Relaxed structures from a DFT study of the ligand transfer F* + HCl → Cl* + HF, which hands Cl to the added Al atom (originally bonded to 5 F) on α-AlF3(01-12) with one added AlF3 unit

They can include metastable forms and reference structures, such as a clean host or a free molecule. Learned potentials proposed many of the starting structures, and made any amorphous part.

A slab (49 Al and 147 F atoms), relaxed in r2SCAN+rVV10 with the first 56 atoms held:
196
Lattice="13.872 0 0 0.5614 13.8607 0 0 0 25" pbc="T T F"
F 6.68 0.451 6
F 13.616 0.451 6.001
F 3.353 3.916 6
F 10.285 3.914 6.001
F 6.958 7.379 6.001
F 13.898 7.383 6
F 3.633 10.847 6
F 10.57 10.849 6
F 1.965 0.369 7.363
F 8.901 0.369 7.363
F 3.991 1.794 7.396
F 10.927 1.794 7.397
F 5.574 3.834 7.363
F 12.509 3.834 7.362
F 0.663 5.26 7.395
F 7.6 5.259 7.396
F 2.246 7.3 7.363
F 9.181 7.299 7.362
F 4.272 8.725 7.396
F 11.207 8.725 7.395
F 5.854 10.765 7.363
F 12.791 10.765 7.363
F 0.944 12.19 7.396
F 7.88 12.19 7.396
Al 0.153 0.141 7.579
Al 7.089 0.141 7.579
Al 3.762 3.606 7.579
Al 10.697 3.606 7.58
Al 0.434 7.072 7.579
Al 7.37 7.071 7.579
Al 4.042 10.536 7.579
Al 10.978 10.537 7.579
Al 3.605 0.18 7.966
Al 10.541 0.18 7.967
Al 0.277 3.646 7.966
Al 7.214 3.645 7.967
Al 3.886 7.111 7.966
Al 10.822 7.111 7.965
Al 0.559 10.576 7.966
Al 7.494 10.576 7.966
F 6.93 1.913 8.076
F 13.866 1.913 8.076
F 2.002 3.298 8.083
F 8.938 3.297 8.086
F 3.603 5.378 8.076
F 10.539 5.378 8.075
F 5.611 6.763 8.085
F 12.546 6.763 8.082
F 7.211 8.843 8.075
F 14.147 8.843 8.077
F 2.283 10.227 8.084
F 9.219 10.228 8.083
F 3.883 12.308 8.076
F 10.819 12.308 8.077
F 5.891 13.693 8.084
F 12.827 13.693 8.084
F 11.035 3.354 9.428
F 0.813 6.845 9.405
F 7.741 6.805 9.428
F 4.416 10.25 9.419
F 11.349 10.276 9.43
F 8.043 13.734 9.424
F 4.09 3.346 9.457
F 1.082 13.784 9.461
F 3.293 0.619 9.603
F 10.252 0.603 9.624
F 13.888 4.012 9.612
F 6.955 4.062 9.626
F 3.563 7.527 9.613
F 10.498 7.538 9.612
F 14.119 10.95 9.625
F 7.182 10.992 9.619
F 5.477 0.588 10.846
F 4.564 12.383 10.831
F 12.409 0.615 10.941
F 7.654 2.008 10.911
F 4.264 5.462 10.88
F 11.199 5.493 10.896
F 5.722 7.515 10.872
F 12.653 7.59 10.886
F 7.868 8.941 10.902
F 2.404 10.966 10.892
F 9.338 11 10.893
F 11.503 12.415 10.892
F 9.075 4.091 10.988
F 0.947 8.934 10.968
Al 7.225 0.273 11.143
F 0.687 2.021 11.1
F 2.123 4.052 11.084
Al 0.531 7.212 11.129
Al 7.468 7.197 11.147
Al 4.155 10.652 11.135
Al 11.093 10.681 11.15
Al 0.285 0.252 11.224
Al 3.906 3.72 11.213
Al 10.813 3.744 11.16
Al 3.761 0.253 11.303
Al 4.006 7.185 11.344
Al 10.94 7.228 11.346
Al 10.691 0.286 11.369
Al 7.359 3.734 11.387
Al 0.371 3.775 11.351
F 13.94 5.54 11.429
Al 0.688 10.662 11.381
Al 7.625 10.672 11.359
F 12.508 3.369 11.508
F 3.515 2.001 11.641
F 10.403 2.047 11.633
F 5.636 3.348 11.555
F 7.08 5.498 11.627
F 2.247 6.858 11.592
F 9.187 6.888 11.611
F 3.768 8.955 11.613
F 10.675 8.988 11.615
F 5.871 10.346 11.618
F 12.802 10.337 11.633
F 7.38 12.436 11.62
F 14.304 12.398 11.579
F 2.587 13.764 11.587
F 9.497 13.799 11.62
F 6.894 0.732 12.889
F 3.848 4.182 12.944
F 10.696 4.207 12.944
F 14.094 7.485 12.925
F 7.14 7.648 12.888
F 3.845 11.126 12.877
F 10.79 11.158 12.891
F 13.888 0.482 12.978
F 4.79 13.741 12.99
F 11.075 0.01 13.089
F 7.689 3.485 13.132
F 0.373 3.932 13.113
F 4.396 6.918 13.058
F 11.317 6.965 13.064
F 1.067 10.423 13.118
F 8.001 10.396 13.087
F 2.198 0.627 14.241
F 4.323 2.034 14.302
F 2.336 7.478 14.341
F 9.061 0.624 14.401
F 11.239 2.169 14.393
F 9.275 7.589 14.382
F 4.503 9.034 14.389
F 11.45 9.097 14.392
F 5.981 10.997 14.443
F 8.135 12.528 14.425
Al 7.324 0.404 14.534
F 2.22 3.42 14.476
F 7.84 5.601 14.506
Al 7.535 7.334 14.543
Al 4.241 10.767 14.523
Al 11.188 10.836 14.544
F 12.937 11.033 14.486
Al 10.922 3.885 14.634
Al 0.611 7.311 14.603
F 1.275 12.502 14.607
Al 3.917 0.331 14.724
Al 0.441 0.391 14.734
F 13.927 2.127 14.671
Al 3.976 3.776 14.702
F 5.726 4.045 14.658
Al 10.845 0.416 14.916
Al 0.532 3.799 14.902
Al 4.099 7.27 14.882
Al 11.024 7.367 14.887
Al 7.756 10.776 14.928
Al 7.486 3.839 15.013
F 0.872 5.583 15.026
Al 0.828 10.777 14.988
F 5.67 0.067 15.12
F 9.294 3.523 15.116
F 12.624 4.124 15.145
F 3.747 5.496 15.099
F 10.695 5.573 15.097
F 5.903 7.004 15.109
F 12.817 7.039 15.096
F 0.524 8.958 15.148
F 2.64 10.454 15.147
F 9.556 10.494 15.111
F 4.131 12.451 15.114
F 12.61 0.08 15.165
F 7.198 2.019 15.195
F 7.425 8.978 15.157
F 11.057 12.476 15.157
F 1.071 0.818 16.405
F 3.502 0.828 16.383
F 3.587 3.25 16.408
F 3.751 7.722 16.446
F 10.502 0.896 16.473
F 10.736 7.787 16.471
F 7.459 11.21 16.505
F 1.044 3.364 16.575
F 7.342 4.225 16.621
F 0.522 11.069 16.593
Al 2.3 2.064 16.987
F 2.338 2.022 18.612

A slab (49 Al, 1 Cl, 147 F and 1 H atoms), relaxed in r2SCAN+rVV10 with the first 56 atoms held:
198
Lattice="13.872 0 0 0.5614 13.8607 0 0 0 25" pbc="T T F"
F 6.68 0.451 6
F 13.616 0.451 6.001
F 3.353 3.916 6
F 10.285 3.914 6.001
F 6.958 7.379 6.001
F 13.898 7.383 6
F 3.633 10.847 6
F 10.57 10.849 6
F 1.965 0.369 7.363
F 8.901 0.369 7.363
F 3.991 1.794 7.396
F 10.927 1.794 7.397
F 5.574 3.834 7.363
F 12.509 3.834 7.362
F 0.663 5.26 7.395
F 7.6 5.259 7.396
F 2.246 7.3 7.363
F 9.181 7.299 7.362
F 4.272 8.725 7.396
F 11.207 8.725 7.395
F 5.854 10.765 7.363
F 12.791 10.765 7.363
F 0.944 12.19 7.396
F 7.88 12.19 7.396
Al 0.153 0.141 7.579
Al 7.089 0.141 7.579
Al 3.762 3.606 7.579
Al 10.697 3.606 7.58
Al 0.434 7.072 7.579
Al 7.37 7.071 7.579
Al 4.042 10.536 7.579
Al 10.978 10.537 7.579
Al 3.605 0.18 7.966
Al 10.541 0.18 7.967
Al 0.277 3.646 7.966
Al 7.214 3.645 7.967
Al 3.886 7.111 7.966
Al 10.822 7.111 7.965
Al 0.559 10.576 7.966
Al 7.494 10.576 7.966
F 6.93 1.913 8.076
F 13.866 1.913 8.076
F 2.002 3.298 8.083
F 8.938 3.297 8.086
F 3.603 5.378 8.076
F 10.539 5.378 8.075
F 5.611 6.763 8.085
F 12.546 6.763 8.082
F 7.211 8.843 8.075
F 14.147 8.843 8.077
F 2.283 10.227 8.084
F 9.219 10.228 8.083
F 3.883 12.308 8.076
F 10.819 12.308 8.077
F 5.891 13.693 8.084
F 12.827 13.693 8.084
F 11.029 3.353 9.421
F 7.747 6.806 9.426
F 4.422 10.248 9.416
F 11.348 10.278 9.432
F 8.04 13.735 9.425
F 1.08 13.77 9.448
F 4.102 3.342 9.451
F 0.795 6.857 9.45
F 3.294 0.62 9.603
F 10.248 0.602 9.624
F 6.947 4.065 9.625
F 13.872 4.051 9.598
F 3.561 7.535 9.609
F 10.521 7.537 9.619
F 14.115 10.938 9.624
F 7.178 10.995 9.617
F 5.474 0.591 10.849
F 4.564 12.383 10.836
F 12.403 0.617 10.94
F 7.647 2.011 10.909
F 4.28 5.463 10.873
F 11.199 5.494 10.901
F 5.728 7.52 10.859
F 7.868 8.944 10.901
F 2.408 10.966 10.871
F 9.335 11.001 10.887
F 11.495 12.417 10.897
F 0.688 2.008 11.008
F 2.13 4.045 11.036
F 9.07 4.094 10.979
F 12.667 7.579 10.957
F 0.949 8.929 11.022
Al 7.222 0.276 11.144
Al 7.474 7.2 11.143
Al 4.154 10.653 11.128
Al 0.283 0.256 11.209
Al 3.904 3.722 11.202
Al 10.81 3.744 11.152
Al 0.542 7.2 11.219
Al 11.091 10.681 11.152
Al 3.758 0.255 11.303
Al 0.375 3.755 11.312
Al 4.014 7.188 11.323
Al 10.687 0.288 11.37
Al 7.356 3.738 11.382
Al 10.949 7.228 11.363
Al 0.688 10.669 11.372
Al 7.625 10.676 11.355
F 12.504 3.362 11.48
F 13.963 5.512 11.493
F 3.515 2.004 11.643
F 10.395 2.048 11.63
F 5.632 3.356 11.564
F 7.079 5.504 11.626
F 2.279 6.846 11.61
F 9.188 6.892 11.614
F 3.778 8.953 11.617
F 10.674 8.99 11.619
F 5.87 10.348 11.616
F 12.8 10.348 11.636
F 7.377 12.439 11.621
F 14.297 12.411 11.558
F 2.586 13.765 11.583
F 9.491 13.803 11.622
F 6.891 0.738 12.891
F 3.824 4.196 12.935
F 10.687 4.204 12.933
F 7.13 7.653 12.888
F 3.841 11.109 12.879
F 10.767 11.153 12.891
F 0.032 0.517 12.966
F 4.435 6.934 13.045
F 0.301 7.438 13.022
F 4.788 13.74 12.991
F 11.063 0.01 13.091
F 7.688 3.49 13.127
F 0.418 3.733 13.051
F 11.309 6.975 13.084
F 7.996 10.401 13.085
F 1.102 10.508 13.091
F 2.203 0.645 14.239
F 4.357 2.039 14.288
F 9.055 0.638 14.42
F 11.231 2.167 14.394
F 2.4 7.547 14.402
F 9.282 7.61 14.375
F 5.969 11.006 14.422
F 12.918 11.114 14.427
F 8.129 12.538 14.426
Al 7.32 0.416 14.537
F 2.24 3.343 14.479
F 7.839 5.614 14.483
Al 7.554 7.345 14.536
F 4.516 9.036 14.498
F 11.46 9.114 14.454
Al 4.231 10.79 14.528
Al 11.181 10.85 14.543
Al 10.92 3.887 14.621
F 5.723 4.072 14.641
F 1.3 12.523 14.604
Al 3.919 0.346 14.72
Al 0.441 0.397 14.733
F 13.882 2.109 14.728
Al 3.978 3.771 14.684
Al 0.536 3.774 14.843
F 0.891 5.508 14.759
Al 0.648 7.311 14.794
Al 4.131 7.256 14.82
Al 10.845 0.416 14.92
Al 11.036 7.363 14.908
Al 0.801 10.807 14.939
Al 7.749 10.787 14.918
Al 7.487 3.851 15
F 0.44 9.05 14.968
F 5.669 0.07 15.125
F 9.288 3.521 15.106
F 12.63 4.138 15.077
F 3.744 5.509 15.085
F 10.676 5.565 15.096
F 5.906 7.011 15.127
F 12.801 7.017 15.131
F 9.542 10.504 15.111
F 4.126 12.466 15.122
F 12.608 0.056 15.15
F 7.182 2.036 15.195
F 7.413 8.985 15.152
F 2.634 10.459 15.152
F 11.027 12.485 15.169
F 1.088 0.827 16.409
F 3.511 0.865 16.373
F 3.611 3.284 16.403
F 10.521 0.899 16.481
F 1.051 3.402 16.544
F 3.809 7.625 16.511
F 10.684 7.748 16.49
F 7.421 11.209 16.494
F 7.34 4.269 16.602
F 0.497 11.068 16.554
H 2.618 7.44 16.872
Al 2.298 2.102 16.964
Cl 1.196 7.207 17.096
F 2.346 2.075 18.591

A slab (49 Al, 1 Cl, 147 F and 1 H atoms), relaxed in r2SCAN+rVV10 with the first 56 atoms held:
198
Lattice="13.872 0 0 0.5614 13.8607 0 0 0 25" pbc="T T F"
F 6.68 0.451 6
F 13.616 0.451 6.001
F 3.353 3.916 6
F 10.285 3.914 6.001
F 6.958 7.379 6.001
F 13.898 7.383 6
F 3.633 10.847 6
F 10.57 10.849 6
F 1.965 0.369 7.363
F 8.901 0.369 7.363
F 3.991 1.794 7.396
F 10.927 1.794 7.397
F 5.574 3.834 7.363
F 12.509 3.834 7.362
F 0.663 5.26 7.395
F 7.6 5.259 7.396
F 2.246 7.3 7.363
F 9.181 7.299 7.362
F 4.272 8.725 7.396
F 11.207 8.725 7.395
F 5.854 10.765 7.363
F 12.791 10.765 7.363
F 0.944 12.19 7.396
F 7.88 12.19 7.396
Al 0.153 0.141 7.579
Al 7.089 0.141 7.579
Al 3.762 3.606 7.579
Al 10.697 3.606 7.58
Al 0.434 7.072 7.579
Al 7.37 7.071 7.579
Al 4.042 10.536 7.579
Al 10.978 10.537 7.579
Al 3.605 0.18 7.966
Al 10.541 0.18 7.967
Al 0.277 3.646 7.966
Al 7.214 3.645 7.967
Al 3.886 7.111 7.966
Al 10.822 7.111 7.965
Al 0.559 10.576 7.966
Al 7.494 10.576 7.966
F 6.93 1.913 8.076
F 13.866 1.913 8.076
F 2.002 3.298 8.083
F 8.938 3.297 8.086
F 3.603 5.378 8.076
F 10.539 5.378 8.075
F 5.611 6.763 8.085
F 12.546 6.763 8.082
F 7.211 8.843 8.075
F 14.147 8.843 8.077
F 2.283 10.227 8.084
F 9.219 10.228 8.083
F 3.883 12.308 8.076
F 10.819 12.308 8.077
F 5.891 13.693 8.084
F 12.827 13.693 8.084
F 0.81 6.84 9.407
F 7.737 6.807 9.424
F 4.417 10.25 9.419
F 11.35 10.272 9.427
F 8.044 13.736 9.426
F 4.05 3.353 9.453
F 10.981 3.371 9.463
F 1.087 13.776 9.46
F 3.302 0.618 9.608
F 10.263 0.593 9.632
F 13.95 4.035 9.61
F 7.028 4.088 9.62
F 3.556 7.523 9.613
F 10.49 7.52 9.613
F 7.178 10.992 9.619
F 14.117 10.952 9.625
F 4.571 12.382 10.836
F 5.485 0.585 10.859
F 12.419 0.595 10.949
F 7.673 2.005 10.922
F 4.252 5.459 10.899
F 11.186 5.475 10.937
F 5.709 7.517 10.864
F 12.644 7.574 10.877
F 7.857 8.937 10.902
F 2.404 10.961 10.887
F 9.335 10.992 10.889
F 11.506 12.402 10.902
F 0.94 8.927 10.959
Al 7.235 0.268 11.148
F 0.73 2.007 11.08
Al 0.52 7.204 11.13
Al 7.455 7.195 11.14
Al 4.153 10.653 11.134
Al 11.091 10.669 11.146
Al 0.296 0.246 11.224
Al 3.909 3.713 11.223
Al 10.842 3.723 11.243
F 2.144 4.061 11.171
F 9.082 4.075 11.192
Al 3.767 0.251 11.31
Al 0.384 3.76 11.35
Al 3.995 7.188 11.344
Al 10.931 7.214 11.345
Al 10.702 0.271 11.386
F 5.623 3.302 11.409
F 12.549 3.304 11.418
Al 7.336 3.732 11.371
F 13.941 5.529 11.446
Al 0.687 10.655 11.378
Al 7.623 10.668 11.358
F 7.051 5.499 11.612
F 2.238 6.861 11.597
F 9.17 6.886 11.611
F 3.763 8.956 11.614
F 10.669 8.978 11.602
F 5.867 10.344 11.619
F 12.801 10.327 11.63
F 7.383 12.432 11.624
F 14.314 12.391 11.588
F 2.597 13.749 11.594
F 9.502 13.785 11.626
F 3.511 1.996 11.661
F 10.418 2.019 11.669
F 6.908 0.723 12.901
F 14.078 7.493 12.923
F 7.109 7.633 12.884
F 3.842 11.13 12.878
F 10.781 11.127 12.887
F 0.028 0.49 12.977
F 4.022 4.149 12.986
F 10.952 4.116 13.028
F 4.797 13.75 13.002
F 7.367 3.493 13.135
F 0.355 3.89 13.105
F 4.383 6.923 13.059
F 11.315 6.981 13.055
F 1.073 10.401 13.112
F 7.991 10.38 13.085
F 11.64 13.852 13.111
F 2.21 0.64 14.258
F 4.359 2.04 14.349
F 2.321 7.498 14.333
F 9.242 7.58 14.349
F 9.064 0.6 14.434
F 2.242 3.447 14.442
F 4.497 9.037 14.389
F 11.448 9.066 14.413
F 5.976 10.997 14.448
F 8.138 12.504 14.419
Al 7.332 0.375 14.542
Al 7.509 7.338 14.536
Al 4.236 10.771 14.522
Al 11.185 10.796 14.535
F 12.937 11.004 14.463
F 11.264 2.101 14.553
F 7.77 5.59 14.573
Al 0.592 7.308 14.6
F 1.293 12.491 14.573
Al 3.924 0.33 14.738
Al 0.444 0.376 14.734
F 13.945 2.112 14.691
F 9.213 3.461 14.655
Al 3.982 3.776 14.752
Al 10.938 3.833 14.812
Al 0.542 3.796 14.888
Al 4.072 7.283 14.876
Al 11 7.334 14.871
Al 7.754 10.763 14.926
Al 10.853 0.36 14.959
Al 7.493 3.794 14.954
F 5.727 4.048 15.032
F 0.894 5.587 15.002
F 10.634 5.576 15.01
Al 0.826 10.771 14.973
F 5.677 0.044 15.131
F 3.729 5.504 15.094
F 5.876 7.016 15.117
F 12.803 7.022 15.105
F 2.637 10.447 15.149
F 9.548 10.458 15.102
F 11.056 12.421 15.146
F 4.126 12.451 15.122
F 12.627 0.033 15.182
F 7.19 1.992 15.218
F 12.682 4.16 15.152
F 0.511 8.953 15.16
F 7.405 8.973 15.162
F 1.069 0.784 16.419
F 3.504 0.822 16.401
F 3.551 3.243 16.439
F 3.73 7.722 16.447
F 10.462 0.678 16.548
F 10.677 7.73 16.457
F 7.466 11.199 16.506
F 1.053 3.349 16.564
F 7.822 4.064 16.631
F 0.52 11.091 16.574
Al 2.276 2.037 17.001
H 9.192 3.869 17.027
Cl 10.552 3.679 17.184
F 2.315 1.999 18.627

A slab (49 Al, 1 Cl and 146 F atoms), relaxed in r2SCAN+rVV10 with the first 56 atoms held:
196
Lattice="13.872 0 0 0.5614 13.8607 0 0 0 25" pbc="T T F"
F 6.68 0.451 6
F 13.616 0.451 6.001
F 3.353 3.916 6
F 10.285 3.914 6.001
F 6.958 7.379 6.001
F 13.898 7.383 6
F 3.633 10.847 6
F 10.57 10.849 6
F 1.965 0.369 7.363
F 8.901 0.369 7.363
F 3.991 1.794 7.396
F 10.927 1.794 7.397
F 5.574 3.834 7.363
F 12.509 3.834 7.362
F 0.663 5.26 7.395
F 7.6 5.259 7.396
F 2.246 7.3 7.363
F 9.181 7.299 7.362
F 4.272 8.725 7.396
F 11.207 8.725 7.395
F 5.854 10.765 7.363
F 12.791 10.765 7.363
F 0.944 12.19 7.396
F 7.88 12.19 7.396
Al 0.153 0.141 7.579
Al 7.089 0.141 7.579
Al 3.762 3.606 7.579
Al 10.697 3.606 7.58
Al 0.434 7.072 7.579
Al 7.37 7.071 7.579
Al 4.042 10.536 7.579
Al 10.978 10.537 7.579
Al 3.605 0.18 7.966
Al 10.541 0.18 7.967
Al 0.277 3.646 7.966
Al 7.214 3.645 7.967
Al 3.886 7.111 7.966
Al 10.822 7.111 7.965
Al 0.559 10.576 7.966
Al 7.494 10.576 7.966
F 6.93 1.913 8.076
F 13.866 1.913 8.076
F 2.002 3.298 8.083
F 8.938 3.297 8.086
F 3.603 5.378 8.076
F 10.539 5.378 8.075
F 5.611 6.763 8.085
F 12.546 6.763 8.082
F 7.211 8.843 8.075
F 14.147 8.843 8.077
F 2.283 10.227 8.084
F 9.219 10.228 8.083
F 3.883 12.308 8.076
F 10.819 12.308 8.077
F 5.891 13.693 8.084
F 12.827 13.693 8.084
F 11.035 3.354 9.427
F 0.812 6.846 9.406
F 7.741 6.805 9.428
F 4.417 10.25 9.419
F 11.349 10.276 9.431
F 8.043 13.734 9.424
F 4.089 3.346 9.457
F 1.082 13.784 9.461
F 3.293 0.619 9.603
F 10.252 0.603 9.625
F 13.889 4.011 9.612
F 6.956 4.062 9.626
F 3.563 7.528 9.613
F 10.498 7.538 9.612
F 14.119 10.95 9.625
F 7.182 10.992 9.619
F 5.477 0.589 10.847
F 4.564 12.383 10.831
F 12.409 0.614 10.941
F 7.655 2.008 10.911
F 4.264 5.462 10.879
F 11.199 5.492 10.896
F 5.721 7.515 10.872
F 12.653 7.59 10.887
F 7.867 8.941 10.902
F 2.404 10.966 10.892
F 9.338 10.999 10.894
F 11.503 12.415 10.893
F 9.075 4.091 10.99
F 0.947 8.933 10.969
Al 7.225 0.273 11.144
F 0.688 2.02 11.101
F 2.124 4.052 11.087
Al 0.531 7.212 11.13
Al 7.468 7.197 11.147
Al 4.155 10.652 11.134
Al 0.285 0.252 11.224
Al 3.907 3.72 11.213
Al 10.813 3.743 11.16
Al 11.093 10.68 11.15
Al 3.761 0.253 11.303
Al 4.006 7.185 11.344
Al 10.94 7.227 11.346
Al 10.691 0.285 11.37
Al 7.359 3.734 11.387
Al 0.37 3.774 11.351
F 13.939 5.54 11.429
Al 0.688 10.662 11.381
Al 7.625 10.672 11.36
F 12.508 3.368 11.507
F 3.515 2.001 11.642
F 10.403 2.046 11.634
F 5.637 3.347 11.553
F 7.079 5.498 11.627
F 2.247 6.858 11.593
F 9.186 6.888 11.611
F 3.768 8.955 11.613
F 10.675 8.987 11.617
F 5.871 10.347 11.618
F 12.802 10.336 11.633
F 7.38 12.436 11.62
F 14.304 12.398 11.578
F 2.587 13.764 11.587
F 9.497 13.799 11.62
F 6.895 0.732 12.89
F 3.853 4.183 12.944
F 10.698 4.206 12.944
F 14.093 7.484 12.926
F 7.138 7.647 12.889
F 3.845 11.126 12.878
F 10.791 11.156 12.892
F 13.887 0.482 12.977
F 4.791 13.741 12.989
F 11.074 0.009 13.09
F 7.686 3.485 13.133
F 0.369 3.933 13.113
F 4.395 6.918 13.058
F 11.317 6.964 13.064
F 1.066 10.422 13.118
F 8.001 10.397 13.088
F 2.198 0.627 14.239
F 4.322 2.034 14.302
F 2.334 7.476 14.34
F 9.061 0.624 14.405
F 11.239 2.167 14.395
F 9.274 7.588 14.379
F 4.502 9.034 14.388
F 11.449 9.095 14.398
F 5.98 10.997 14.445
F 8.134 12.528 14.427
Al 7.324 0.404 14.535
F 2.22 3.425 14.471
F 7.838 5.601 14.506
Al 7.534 7.334 14.543
Al 4.241 10.768 14.523
Al 11.187 10.834 14.545
F 12.937 11.03 14.49
Al 10.923 3.882 14.634
Al 0.61 7.311 14.604
F 1.276 12.501 14.605
Al 3.915 0.332 14.723
Al 0.442 0.39 14.733
F 13.927 2.126 14.67
Al 3.974 3.776 14.702
F 5.725 4.045 14.666
Al 10.845 0.414 14.917
Al 0.533 3.798 14.902
Al 4.098 7.27 14.881
Al 11.022 7.365 14.888
Al 7.755 10.776 14.929
Al 7.486 3.839 15.015
F 0.869 5.583 15.028
Al 0.829 10.777 14.989
F 5.669 0.068 15.12
F 9.294 3.521 15.114
F 12.624 4.122 15.147
F 3.747 5.496 15.1
F 10.695 5.57 15.096
F 5.901 7.005 15.11
F 12.816 7.041 15.098
F 2.64 10.453 15.147
F 9.556 10.494 15.112
F 4.13 12.452 15.114
F 12.611 0.079 15.164
F 7.198 2.019 15.196
F 0.525 8.958 15.151
F 7.425 8.979 15.157
F 11.056 12.474 15.158
F 1.073 0.818 16.405
F 3.501 0.829 16.383
F 3.583 3.247 16.408
F 3.747 7.724 16.444
F 10.502 0.891 16.476
F 10.731 7.781 16.472
F 7.461 11.211 16.506
F 1.045 3.361 16.574
F 7.349 4.225 16.624
F 0.525 11.07 16.595
Al 2.301 2.06 17.015
Cl 2.353 2.004 19.077
